Relaxed structures from a DFT study of an O vacancy near the interface of monoclinic ZrO2(001) on amorphous SiO2

They can include metastable forms and reference structures, such as a clean host or a free molecule. Learned potentials proposed many of the starting structures, and made any amorphous part.

A periodic cell (O177Si39Zr50), relaxed in r2SCAN:
266
Lattice="11.5549 0 0 0.1303 11.6515 0 0 0 26.6745" pbc="T T T"
O 10.619 1.843 0.112
O 0.57 4.116 0.061
O 2.912 8.708 0.09
O 8.031 8.891 0.098
O 3.498 11.414 0.067
O 1.2 6.802 0.214
O 6.232 4.192 0.316
O 2.815 2.292 0.496
O 9.757 5.349 0.538
O 0.608 9.382 0.498
O 7.524 0.261 0.617
Zr 5.755 11.477 0.655
O 5.487 7.061 0.783
Zr 3.556 6.817 0.993
Zr 10.094 9.076 0.987
Zr 7.846 4.521 1.248
Zr 0.819 2.249 1.252
Zr 9.208 0.788 1.408
Zr 4.783 3.208 1.392
Zr 0.151 5.628 1.6
Zr 2.442 10.178 1.554
Zr 6.877 8.043 1.673
O 1.219 0.318 1.795
O 8.396 2.708 1.826
O 3.665 4.917 1.776
O 5.92 9.808 1.895
O 10.754 7.422 2.038
O 5.513 1.459 2.372
O 10.21 10.779 2.418
O 7.81 6.212 2.478
O 0.917 3.811 2.57
O 3.317 8.436 2.587
O 8.697 8.729 2.735
O 10.915 1.752 2.771
O 6.355 4.039 2.849
O 1.738 6.317 2.835
O 3.899 11.048 2.798
O 3.545 2.86 3.238
O 10.406 5.158 3.248
O 8.193 0.559 3.296
O 1.251 9.811 3.28
O 5.933 7.64 3.515
Zr 0.22 0.001 3.694
Zr 7.204 2.311 3.725
Zr 2.651 4.644 3.744
Zr 9.576 7.03 3.744
Zr 4.883 9.428 3.78
Zr 4.004 1.062 4.043
Zr 8.739 10.39 4.114
Zr 10.941 3.385 4.186
Zr 6.371 5.734 4.193
Zr 1.79 8.005 4.154
O 1.953 0.777 4.45
O 4.364 5.415 4.518
O 6.715 10.107 4.493
O 8.929 3.051 4.552
O 11.326 7.592 4.616
O 5.895 1.333 5.064
O 1.303 3.669 5.141
O 10.621 10.644 5.079
O 8.275 5.982 5.153
O 3.665 8.321 5.193
O 11.244 1.481 5.389
O 6.66 3.811 5.433
O 9.031 8.454 5.407
O 4.419 10.811 5.389
O 2.09 6.123 5.468
O 3.608 2.089 5.93
O 1.365 9.07 5.947
O 10.569 4.44 6.003
O 8.339 11.417 5.955
O 5.996 6.653 6.092
Zr 1.599 1.751 6.345
Zr 6.33 11.052 6.348
Zr 8.537 4.092 6.41
Zr 3.956 6.404 6.44
Zr 10.934 8.691 6.395
Zr 9.966 0.426 6.754
Zr 5.344 2.777 6.755
Zr 0.767 5.109 6.837
Zr 7.752 7.41 6.827
Zr 3.124 9.735 6.787
O 6.766 9.2 7.148
O 2.165 11.548 7.103
O 9.047 2.27 7.202
O 4.402 4.577 7.208
O 11.423 6.926 7.31
O 6.231 1.069 7.707
O 10.947 10.373 7.696
O 1.638 3.394 7.769
O 8.623 5.712 7.832
O 4.014 8.032 7.819
O 0.096 1.299 8.021
O 4.815 10.606 7.994
O 7.064 3.656 8.061
O 2.463 5.959 8.122
O 9.419 8.263 8.074
O 8.86 0.092 8.569
O 4.268 2.45 8.585
O 1.992 9.373 8.561
O 11.209 4.75 8.702
O 6.69 7.095 8.747
Zr 7.958 1.897 8.979
Zr 5.696 8.888 9.015
Zr 1.087 11.213 8.956
Zr 3.323 4.241 9.061
Zr 10.295 6.587 9.146
Zr 4.711 0.613 9.343
Zr 0.136 2.927 9.445
Zr 9.439 9.918 9.408
Zr 7.129 5.262 9.506
Zr 2.495 7.625 9.518
O 2.705 0.254 9.747
O 7.434 9.629 9.779
O 9.694 2.451 9.962
O 5.101 4.931 9.95
O 0.524 7.142 10.02
O 6.597 0.864 10.327
O 11.323 10.228 10.275
O 1.999 3.222 10.384
O 8.995 5.463 10.504
O 4.426 7.807 10.464
O 0.447 1.006 10.637
O 7.366 3.329 10.615
O 5.164 10.316 10.594
O 2.816 5.659 10.757
O 9.753 8.024 10.754
O 4.306 1.679 11.133
O 2.108 8.926 11.188
O 9.01 11.073 11.203
O 11.321 3.881 11.389
Zr 2.296 1.236 11.626
O 6.713 6.161 11.598
Zr 9.25 3.652 11.701
Zr 4.721 5.964 11.741
Zr 7.102 10.543 11.689
Zr 11.643 8.355 11.785
Zr 10.667 0.004 11.922
Zr 6.132 2.236 11.867
Zr 3.862 9.545 11.982
Zr 1.514 4.694 12.137
Zr 8.488 7.065 12.438
O 7.579 8.817 12.412
O 3.03 11.244 12.412
O 4.972 3.895 12.611
O 1.457 6.976 12.715
O 11.04 9.941 12.791
O 9.657 1.675 12.927
O 7.215 0.705 12.973
O 2.478 2.957 12.973
O 7.62 3.117 13.15
O 4.024 7.756 13.096
O 9.492 4.938 13.187
O 10.549 7.116 13.158
O 5.484 10.616 13.174
O 0.67 0.654 13.257
O 3.21 5.437 13.448
Si 3.959 3.121 13.646
O 4.725 1.606 13.676
Si 8.251 1.74 13.747
Si 2.726 6.966 13.717
Si 10.924 5.549 13.796
Si 5.024 0.068 14.313
O 8.105 6.973 14.395
O 1.58 9.908 14.36
Si 0.816 11.377 14.571
O 3.915 11.125 15.123
O 3.863 3.508 15.169
O 2.333 7.512 15.193
O 10.867 11.102 15.164
O 8.192 1.704 15.371
O 10.843 5.346 15.45
O 6.105 0.291 15.481
O 9.095 9.111 15.6
Si 1.63 8.903 15.653
O 1.512 0.409 15.812
Si 8.382 7.65 15.815
O 11.649 8.751 16.107
Si 10.434 9.841 16.103
Si 6.878 1.417 16.329
Si 2.928 11.238 16.38
O 5.997 2.779 16.536
Si 4.604 3.629 16.585
O 6.984 7.84 16.584
O 4.778 5.215 16.827
O 2.484 9.715 16.782
O 9.274 6.787 16.875
Si 10.541 5.795 16.982
O 3.487 0.375 17.597
O 3.54 3.04 17.641
O 0.287 6.572 17.551
O 10.229 10.402 17.589
O 4.708 7.783 17.697
O 7.208 0.798 17.784
Si 6.223 8.374 17.882
O 6.455 9.966 17.934
Si 4.285 6.237 17.992
O 10.268 4.649 18.155
O 2.716 6.124 18.265
Si 3.117 1.714 18.444
O 1.539 1.67 18.748
Si 1.25 6.45 18.832
Si 7.09 11.184 18.795
Si 10.125 10.721 19.156
O 5.082 5.729 19.301
O 6.736 7.788 19.319
O 10.825 0.415 19.48
O 8.532 10.856 19.483
Si 10.86 4.409 19.681
O 1.277 7.829 19.654
O 4.011 1.736 19.769
O 0.68 5.269 19.782
Si 0.412 1.474 19.899
O 5.97 11.458 19.93
O 11.198 2.876 20.036
O 10.824 9.533 20.015
Si 6.224 6.491 20.138
O 7.454 5.49 20.368
O 1.835 10.22 20.506
Si 0.719 9.029 20.551
Si 4.853 0.781 20.754
O 9.863 4.862 20.884
O 1.195 0.995 21.259
O 5.878 1.718 21.571
Si 8.418 5.012 21.57
O 5.54 6.854 21.57
Si 2.224 11.328 21.641
O 3.831 11.639 21.615
O 5.298 4.224 22.046
O 0.565 8.574 22.104
O 7.82 3.592 22.159
Si 6.312 3.014 22.414
Si 5.118 5.722 22.65
O 8.404 6.174 22.732
O 1.751 10.691 23.08
O 3.626 5.849 23.195
Si 0.779 9.415 23.47
O 6.107 5.858 23.925
O 6.116 2.505 23.951
Si 7.511 6.621 24.032
O 10.907 9.904 24.029
O 7.253 8.196 24.287
O 10.23 0.7 24.404
O 1.752 4.695 24.422
O 11.363 2.994 24.484
O 8.398 10.468 24.545
O 3.581 1.448 24.636
Si 3.264 5.189 24.639
O 1.368 8.468 24.643
O 10.837 5.522 24.821
Si 9.92 10.852 24.866
Si 4.862 2.445 24.953
O 4.195 3.908 25.015
Si 0.369 4.374 25.126
Si 11.214 1.611 25.265
Si 7.391 9.453 25.326
O 8.264 6.049 25.355
O 1.159 1.048 25.697
O 6.053 10.242 25.748
O 3.48 6.235 25.797
Si 9.805 6.245 25.832
Si 2.791 1.09 26.015
O 10.245 7.761 26.063
Si 1.411 8.284 26.246
O 5.291 1.842 26.413
O 10.067 10.847 26.486

A periodic cell (O177Si39Zr50), relaxed in r2SCAN:
266
Lattice="11.5549 0 0 0.1303 11.6515 0 0 0 26.6745" pbc="T T T"
O 0.541 4.114 0.04
O 3.469 11.408 0.047
O 10.59 1.846 0.086
O 2.889 8.703 0.077
O 8.008 8.915 0.093
O 1.172 6.793 0.191
O 6.19 4.186 0.285
O 2.782 2.288 0.473
O 9.749 5.34 0.549
O 0.586 9.38 0.482
O 7.499 0.269 0.599
Zr 5.728 11.487 0.655
O 5.465 7.057 0.773
Zr 3.533 6.819 0.983
Zr 10.07 9.085 0.973
Zr 0.789 2.254 1.231
Zr 7.806 4.53 1.214
Zr 9.181 0.8 1.389
Zr 4.756 3.208 1.376
Zr 2.422 10.183 1.537
Zr 0.133 5.63 1.588
O 3.637 4.913 1.748
Zr 6.856 8.046 1.659
O 1.193 0.321 1.768
O 8.37 2.723 1.797
O 5.899 9.81 1.875
O 10.729 7.425 2.008
O 5.496 1.462 2.356
O 10.186 10.788 2.393
O 0.901 3.814 2.55
O 7.791 6.216 2.454
O 3.303 8.445 2.567
O 10.891 1.761 2.747
O 8.675 8.738 2.712
O 6.333 4.048 2.821
O 1.732 6.332 2.798
O 3.884 11.059 2.772
O 3.536 2.869 3.225
O 10.405 5.173 3.248
O 8.174 0.574 3.277
O 1.238 9.824 3.262
O 5.923 7.653 3.501
Zr 0.203 0.012 3.672
Zr 7.182 2.324 3.707
Zr 2.634 4.655 3.718
Zr 9.557 7.042 3.723
Zr 4.867 9.438 3.763
Zr 3.986 1.068 4.03
Zr 1.778 8.013 4.132
Zr 8.719 10.4 4.092
Zr 10.922 3.393 4.169
Zr 6.358 5.741 4.174
O 1.934 0.794 4.419
O 8.91 3.055 4.53
O 4.349 5.428 4.483
O 6.696 10.128 4.469
O 11.307 7.628 4.572
O 5.88 1.345 5.049
O 1.292 3.677 5.118
O 8.262 5.992 5.126
O 10.604 10.655 5.051
O 3.648 8.336 5.165
O 11.227 1.491 5.366
O 6.643 3.822 5.41
O 2.07 6.128 5.414
O 9.008 8.47 5.37
O 4.401 10.826 5.367
O 3.592 2.086 5.92
O 1.351 9.071 5.933
O 8.325 11.431 5.939
O 10.554 4.428 5.987
O 5.979 6.661 6.069
Zr 1.583 1.768 6.327
Zr 6.312 11.072 6.33
Zr 8.521 4.103 6.386
Zr 3.935 6.403 6.411
Zr 10.911 8.713 6.354
Zr 9.95 0.451 6.728
Zr 5.321 2.793 6.748
Zr 0.775 5.104 6.801
Zr 7.725 7.429 6.801
Zr 3.107 9.754 6.763
O 6.755 9.225 7.122
O 2.136 11.566 7.069
O 9.039 2.291 7.198
O 4.385 4.582 7.173
O 11.385 6.915 7.227
O 6.228 1.078 7.701
O 1.613 3.39 7.747
O 10.93 10.398 7.659
O 8.598 5.72 7.797
O 4 8.042 7.776
O 0.068 1.317 8.006
O 7.042 3.657 8.04
O 2.428 5.969 8.044
O 9.412 8.29 8.023
O 4.8 10.623 7.975
O 1.995 9.429 8.548
O 8.853 0.12 8.562
O 4.271 2.461 8.591
O 11.204 4.762 8.685
O 6.698 7.13 8.723
Zr 1.073 11.23 8.926
Zr 7.933 1.922 8.969
Zr 10.295 6.59 9.045
Zr 5.669 8.906 8.997
Zr 3.31 4.249 9.079
Zr 4.718 0.62 9.342
Zr 0.109 2.927 9.425
Zr 2.488 7.633 9.445
Zr 9.427 9.951 9.354
Zr 7.085 5.267 9.478
O 2.707 0.267 9.716
O 5.081 5.01 9.843
O 7.434 9.61 9.778
O 0.44 7.266 9.918
O 9.677 2.483 9.982
O 11.3 10.221 10.23
O 6.625 0.859 10.321
O 1.955 3.18 10.347
O 4.384 7.91 10.412
O 9.02 5.49 10.476
O 0.44 0.994 10.616
O 7.362 3.345 10.611
O 2.653 5.879 10.624
O 5.181 10.346 10.589
O 9.686 8.026 10.695
O 4.335 1.652 11.152
O 2.052 8.837 11.239
O 9.008 11.029 11.204
O 11.327 3.874 11.474
O 6.72 6.103 11.513
Zr 2.312 1.179 11.614
Zr 9.301 3.685 11.699
Zr 4.576 5.804 11.701
Zr 7.086 10.534 11.665
Zr 11.643 8.319 11.761
Zr 6.164 2.232 11.88
Zr 10.806 11.64 11.886
Zr 1.731 4.624 11.961
Zr 8.429 7.09 12.04
Zr 3.861 9.457 11.953
O 7.5 8.75 12.422
O 3.033 11.168 12.371
O 11.094 9.927 12.743
O 5.073 3.818 12.752
O 1.222 6.771 12.801
O 9.706 1.627 12.94
O 7.234 0.674 12.969
O 2.532 2.832 12.963
O 7.715 3.088 13.138
O 3.85 7.691 13.075
O 0.696 0.603 13.229
O 9.326 5.114 13.195
O 10.321 7.335 13.246
O 5.497 10.529 13.177
O 3.129 5.37 13.429
O 4.751 1.5 13.718
Si 8.292 1.691 13.734
Si 3.988 3.002 13.665
Si 2.579 6.881 13.703
Si 9.872 6.155 14.288
Si 5.17 11.618 14.326
O 1.555 9.828 14.363
Si 0.827 11.318 14.53
O 8.492 6.836 14.876
O 3.935 11.013 15.141
O 10.862 11.079 15.117
O 3.812 3.425 15.18
O 2.223 7.418 15.201
O 8.19 1.658 15.361
O 6.134 0.183 15.492
O 10.676 5.544 15.576
Si 1.585 8.835 15.661
O 1.521 0.332 15.785
O 9.043 9.236 15.93
O 11.595 8.739 16.145
Si 8.49 7.74 16.224
Si 10.48 9.934 16.197
Si 6.876 1.35 16.311
Si 2.922 11.151 16.372
O 5.968 2.696 16.516
Si 4.571 3.543 16.583
O 6.994 7.759 16.749
O 4.749 5.131 16.839
O 2.459 9.634 16.783
Si 10.608 5.89 17.203
O 9.426 6.994 17.326
O 3.463 0.288 17.601
O 0.483 6.505 17.6
O 10.479 10.634 17.635
O 3.522 2.954 17.657
O 7.224 0.763 17.781
O 4.695 7.715 17.763
Si 4.361 6.139 18.049
Si 6.172 8.37 17.989
O 6.41 9.957 17.951
O 10.337 4.702 18.312
Si 3.111 1.622 18.459
O 2.831 5.995 18.484
O 1.539 1.579 18.806
Si 7.116 11.156 18.797
Si 1.371 6.445 18.951
Si 10.197 10.771 19.21
O 5.288 5.642 19.269
O 6.707 7.854 19.435
O 8.579 10.787 19.421
O 10.799 0.463 19.724
O 1.402 7.881 19.66
O 4.037 1.645 19.764
Si 10.932 4.447 19.844
Si 0.464 1.482 20.02
O 0.711 5.362 19.952
O 10.895 9.527 19.986
O 6.046 11.425 19.978
O 11.322 2.922 20.137
Si 6.288 6.49 20.197
O 7.572 5.574 20.453
O 1.879 10.275 20.535
Si 0.79 9.061 20.555
Si 4.906 0.75 20.778
O 9.925 4.847 21.047
O 1.29 1.032 21.361
O 5.924 1.729 21.552
O 5.511 6.826 21.581
Si 8.461 5.03 21.683
Si 2.292 11.339 21.707
O 3.906 11.619 21.676
O 5.295 4.213 22.04
O 0.605 8.588 22.095
O 7.822 3.61 22.215
Si 6.315 3.014 22.43
Si 5.093 5.699 22.664
O 8.418 6.175 22.85
O 1.798 10.675 23.121
O 3.594 5.833 23.181
Si 0.791 9.415 23.475
O 6.075 5.834 23.943
O 6.084 2.494 23.952
O 10.912 9.917 24
Si 7.464 6.614 24.108
O 7.193 8.188 24.32
O 10.199 0.7 24.376
O 1.696 4.728 24.403
O 11.34 2.99 24.458
O 8.389 10.443 24.513
O 3.548 1.435 24.617
Si 3.217 5.188 24.63
O 1.347 8.444 24.637
O 10.761 5.502 24.811
Si 9.906 10.847 24.841
Si 4.819 2.438 24.943
O 4.141 3.896 24.985
Si 0.322 4.376 25.11
Si 11.185 1.608 25.242
Si 7.365 9.469 25.325
O 8.193 6.048 25.45
O 1.128 1.037 25.67
O 6.032 10.271 25.73
O 3.458 6.232 25.782
Si 9.767 6.241 25.851
Si 2.756 1.081 25.998
O 10.207 7.76 26.044
Si 1.388 8.277 26.24
O 5.251 1.84 26.401
O 10.05 10.848 26.458

A periodic cell (O177Si39Zr50, charge +1, net moment 1 μB), relaxed in r2SCAN:
266
Lattice="11.5549 0 0 0.1303 11.6515 0 0 0 26.6745" pbc="T T T"
O 10.613 1.856 0.111
O 0.572 4.121 0.058
O 2.916 8.711 0.091
O 8.034 8.9 0.099
O 3.491 11.417 0.066
O 1.206 6.806 0.216
O 6.228 4.191 0.312
O 2.816 2.295 0.498
O 9.761 5.354 0.543
O 0.613 9.386 0.498
O 7.523 0.268 0.621
Zr 5.755 11.48 0.64
O 5.499 7.058 0.782
Zr 3.566 6.822 0.979
Zr 10.098 9.082 0.981
Zr 0.818 2.255 1.243
Zr 7.843 4.528 1.238
Zr 9.21 0.793 1.402
Zr 4.779 3.212 1.381
Zr 2.443 10.184 1.548
Zr 0.154 5.634 1.593
Zr 6.883 8.052 1.666
O 1.216 0.321 1.795
O 8.393 2.717 1.828
O 3.663 4.923 1.776
O 5.919 9.811 1.894
O 10.758 7.429 2.042
O 5.516 1.471 2.375
O 10.213 10.787 2.422
O 7.816 6.219 2.478
O 0.92 3.817 2.567
O 3.319 8.442 2.588
O 8.7 8.737 2.736
O 10.916 1.761 2.769
O 6.357 4.052 2.845
O 1.735 6.324 2.84
O 3.9 11.055 2.796
O 3.546 2.866 3.237
O 8.195 0.565 3.298
O 10.41 5.164 3.253
O 1.254 9.816 3.286
O 5.938 7.647 3.515
Zr 0.22 0.005 3.685
Zr 7.205 2.318 3.71
Zr 2.654 4.651 3.733
Zr 9.58 7.034 3.736
Zr 4.884 9.431 3.768
Zr 4.008 1.067 4.031
Zr 1.79 8.01 4.146
Zr 8.743 10.396 4.106
Zr 10.944 3.391 4.174
Zr 6.376 5.742 4.182
O 1.955 0.786 4.448
O 4.367 5.427 4.516
O 6.718 10.114 4.493
O 8.933 3.054 4.555
O 11.327 7.6 4.622
O 5.898 1.334 5.064
O 1.303 3.672 5.14
O 10.623 10.644 5.082
O 8.278 5.984 5.156
O 3.666 8.323 5.192
O 11.245 1.483 5.387
O 6.662 3.813 5.427
O 9.031 8.457 5.412
O 4.417 10.813 5.386
O 2.09 6.124 5.468
O 3.613 2.093 5.929
O 10.573 4.443 6.007
O 1.369 9.067 5.96
O 8.343 11.421 5.962
O 6.001 6.659 6.095
Zr 1.604 1.758 6.327
Zr 6.333 11.056 6.336
Zr 8.543 4.098 6.395
Zr 3.961 6.418 6.422
Zr 10.936 8.696 6.389
Zr 9.969 0.432 6.741
Zr 5.354 2.775 6.735
Zr 0.77 5.114 6.824
Zr 7.756 7.415 6.82
Zr 3.128 9.745 6.775
O 6.767 9.202 7.149
O 2.155 11.551 7.098
O 9.054 2.278 7.21
O 4.41 4.582 7.199
O 11.418 6.924 7.313
O 6.244 1.078 7.709
O 10.949 10.384 7.699
O 1.645 3.402 7.771
O 8.63 5.715 7.841
O 4.017 8.042 7.817
O 0.096 1.319 8.021
O 4.819 10.617 7.987
O 7.066 3.664 8.055
O 2.471 5.968 8.116
O 9.425 8.27 8.085
O 8.874 0.106 8.58
O 4.273 2.452 8.577
O 2.007 9.389 8.583
O 11.21 4.748 8.714
O 6.698 7.099 8.759
Zr 1.081 11.223 8.943
Zr 7.959 1.902 8.966
Zr 3.345 4.244 9.018
Zr 5.699 8.892 9.002
Zr 10.296 6.587 9.137
Zr 4.71 0.614 9.329
Zr 0.138 2.925 9.429
Zr 9.442 9.931 9.4
Zr 7.137 5.259 9.486
Zr 2.496 7.635 9.495
O 2.7 0.271 9.732
O 7.437 9.644 9.773
O 5.114 4.935 9.947
O 9.706 2.476 9.983
O 0.522 7.149 10.008
O 6.596 0.862 10.324
O 11.333 10.22 10.278
O 1.998 3.246 10.387
O 8.99 5.465 10.531
O 4.426 7.804 10.467
O 0.443 1.016 10.637
O 7.37 3.328 10.608
O 5.153 10.313 10.583
O 2.832 5.641 10.737
O 9.748 8.02 10.779
O 4.305 1.67 11.13
O 2.102 8.859 11.23
O 9.011 11.07 11.208
O 11.336 3.936 11.437
Zr 2.303 1.205 11.622
O 6.709 6.172 11.616
Zr 9.246 3.656 11.692
Zr 4.729 5.957 11.737
Zr 7.085 10.584 11.661
Zr 11.646 8.359 11.77
Zr 10.668 0.002 11.925
Zr 6.127 2.241 11.86
Zr 1.577 4.648 12.034
Zr 3.876 9.514 11.986
Zr 8.426 7.126 12.408
O 7.518 8.836 12.405
O 3.011 11.2 12.382
O 4.969 3.889 12.61
O 1.371 6.84 12.73
O 11.032 9.926 12.78
O 9.658 1.676 12.92
O 7.209 0.719 12.961
O 2.479 2.935 12.953
O 7.631 3.127 13.133
O 3.969 7.704 13.085
O 0.679 0.636 13.25
O 10.511 7.162 13.213
O 5.474 10.615 13.159
O 9.507 4.896 13.255
O 3.183 5.387 13.43
Si 3.955 3.11 13.646
O 4.715 1.594 13.67
Si 8.251 1.746 13.741
Si 2.678 6.907 13.707
Si 10.741 5.69 13.919
Si 5.017 0.058 14.312
O 1.569 9.881 14.344
O 8.132 6.978 14.391
Si 0.816 11.357 14.565
O 3.908 11.103 15.112
O 10.858 11.096 15.136
O 3.852 3.496 15.166
O 2.276 7.47 15.169
O 8.182 1.704 15.361
O 6.107 0.274 15.469
O 10.901 5.409 15.506
Si 1.607 8.878 15.639
O 9.069 9.132 15.62
O 1.508 0.377 15.81
Si 8.365 7.667 15.819
O 11.62 8.739 16.08
Si 10.424 9.853 16.101
Si 6.874 1.399 16.328
Si 2.925 11.204 16.377
O 5.984 2.755 16.529
Si 4.592 3.604 16.589
O 6.957 7.828 16.567
O 4.768 5.189 16.832
O 2.477 9.677 16.761
O 9.263 6.799 16.875
Si 10.545 5.848 17.061
O 3.483 0.337 17.593
O 3.522 3.003 17.629
O 0.277 6.634 17.624
O 10.263 10.435 17.58
O 4.698 7.76 17.701
O 7.212 0.774 17.776
Si 6.21 8.359 17.881
O 6.445 9.95 17.931
Si 4.286 6.211 18.002
O 10.277 4.676 18.189
O 2.713 6.095 18.267
Si 3.113 1.678 18.444
O 1.538 1.628 18.754
Si 7.094 11.162 18.794
Si 1.275 6.457 18.881
Si 10.139 10.71 19.157
O 5.092 5.707 19.304
O 6.743 7.766 19.305
O 10.819 0.404 19.526
O 8.541 10.821 19.466
Si 10.876 4.41 19.717
O 1.349 7.827 19.708
O 4.023 1.71 19.756
O 0.694 5.271 19.814
Si 0.418 1.463 19.919
O 5.985 11.441 19.936
O 11.213 2.872 20.031
O 10.851 9.503 19.978
Si 6.235 6.475 20.138
O 7.472 5.484 20.373
O 1.84 10.239 20.518
Si 0.741 9.036 20.562
Si 4.867 0.771 20.755
O 9.877 4.855 20.915
O 1.209 1.008 21.281
O 5.891 1.719 21.559
Si 8.425 5.007 21.586
O 5.55 6.848 21.566
O 3.845 11.643 21.628
Si 2.237 11.34 21.66
O 5.306 4.222 22.046
O 0.559 8.594 22.114
O 7.827 3.588 22.171
Si 6.318 3.009 22.413
Si 5.123 5.72 22.648
O 8.406 6.17 22.745
O 1.763 10.7 23.096
O 3.628 5.846 23.189
Si 0.785 9.427 23.481
O 6.112 2.495 23.947
O 6.104 5.859 23.93
Si 7.509 6.619 24.04
O 10.917 9.915 24.048
O 7.256 8.196 24.291
O 10.223 0.71 24.405
O 1.753 4.699 24.419
O 11.358 3.004 24.479
O 8.401 10.472 24.547
O 3.574 1.449 24.634
Si 3.266 5.188 24.631
O 1.373 8.469 24.645
O 10.836 5.531 24.822
Si 4.858 2.442 24.947
Si 9.92 10.863 24.87
O 4.195 3.907 25.016
Si 0.369 4.382 25.121
Si 11.208 1.623 25.262
Si 7.395 9.455 25.322
O 8.259 6.051 25.37
O 1.153 1.062 25.705
O 6.054 10.243 25.746
O 3.484 6.236 25.791
Si 9.805 6.248 25.835
Si 2.786 1.095 26.012
O 10.246 7.764 26.069
Si 1.415 8.287 26.245
O 5.287 1.84 26.409
O 10.065 10.86 26.492
